Relaxed structures: Fm-3m LiF(100) on P4/nmm NdOCl(001)

2 cells of LiF(100) on 1 of NdOCl(001), with [010] along [100]; the film is strained by +1.6% and +1.6% in the plane and −0.8% along its normal. The learned potential PET-MAD placed the film on the substrate, for up to three pairs of terminations. DFT then relaxed up to 6 Å on each side of the interface, with the rest of the substrate held and the rest of the film rigid, and the same atoms of each slab alone.

The interface (6 Cl, 18 F, 18 Li, 6 Nd and 6 O atoms), relaxed in r2SCAN+rVV10:
54
Lattice="4.0312 0 0 0 4.0312 0 0 0 51.2" pbc="T T F"
Cl 2.015 0.002 6.814
Nd 0.002 2.016 8.252
O 0.005 0.001 9.497
O 2.02 2.016 9.495
Nd 2.018 0.002 10.735
Cl 0 2.016 12.127
Cl 2.016 0 13.859
Nd 0 2.016 15.189
O 0 0 16.375
O 2.016 2.016 16.375
Nd 2.016 0 17.561
Cl 0 2.016 18.892
Cl 2.016 0 20.624
Nd 0 2.014 21.956
O 2.015 2.014 23.136
O 4.031 4.029 23.136
Nd 2.015 4.03 24.322
Cl 4.028 2.009 25.708
F 1.093 1.034 28.561
Li 3.103 1.061 28.615
Li 1.065 3.055 28.623
F 3.076 3.082 28.564
Li 1.08 1.045 30.543
Li 3.087 3.07 30.543
F 3.095 1.054 30.551
F 1.071 3.061 30.552
F 1.076 1.048 32.517
Li 3.092 1.05 32.521
Li 1.074 3.063 32.521
F 3.089 3.066 32.517
Li 1.074 1.049 34.488
F 3.09 1.049 34.488
F 1.074 3.064 34.488
Li 3.09 3.064 34.488
F 1.074 1.049 36.455
Li 3.09 1.049 36.455
Li 1.074 3.064 36.455
F 3.09 3.064 36.455
Li 1.074 1.049 38.422
F 3.09 1.049 38.422
F 1.074 3.064 38.422
Li 3.09 3.064 38.422
F 1.074 1.049 40.389
Li 3.09 1.049 40.389
Li 1.074 3.064 40.389
F 3.09 3.064 40.389
F 3.091 1.048 42.358
Li 1.08 1.051 42.37
F 1.075 3.064 42.358
Li 3.096 3.066 42.37
Li 3.092 1.047 44.287
Li 1.077 3.063 44.287
F 1.077 1.049 44.367
F 3.092 3.065 44.367

The strained slab of Fm-3m LiF(100) alone (18 F and 18 Li atoms), relaxed in r2SCAN+rVV10:
36
Lattice="4.0312 0 0 0 4.0312 0 0 0 30.24" pbc="T T F"
F 1.081 1.044 7.223
F 3.097 3.06 7.223
Li 3.098 1.042 7.283
Li 1.083 3.059 7.281
Li 1.08 1.042 9.204
F 3.097 1.045 9.219
F 1.082 3.06 9.219
Li 3.096 3.056 9.204
F 1.081 1.044 11.184
Li 3.095 1.043 11.187
Li 1.08 3.059 11.187
F 3.097 3.06 11.184
Li 1.08 1.044 13.155
F 3.096 1.044 13.155
F 1.08 3.06 13.155
Li 3.096 3.06 13.155
F 1.08 1.044 15.122
Li 3.096 1.044 15.122
Li 1.08 3.06 15.122
F 3.096 3.06 15.122
Li 1.08 1.044 17.089
F 3.096 1.044 17.089
F 1.08 3.06 17.089
Li 3.096 3.06 17.089
F 1.08 1.044 19.056
Li 3.096 1.044 19.056
Li 1.08 3.06 19.056
F 3.096 3.06 19.056
Li 1.086 1.046 21.038
F 3.097 1.044 21.026
F 1.081 3.059 21.026
Li 3.102 3.061 21.038
F 1.083 1.044 23.034
Li 3.098 1.042 22.954
Li 1.083 3.058 22.954
F 3.098 3.06 23.034
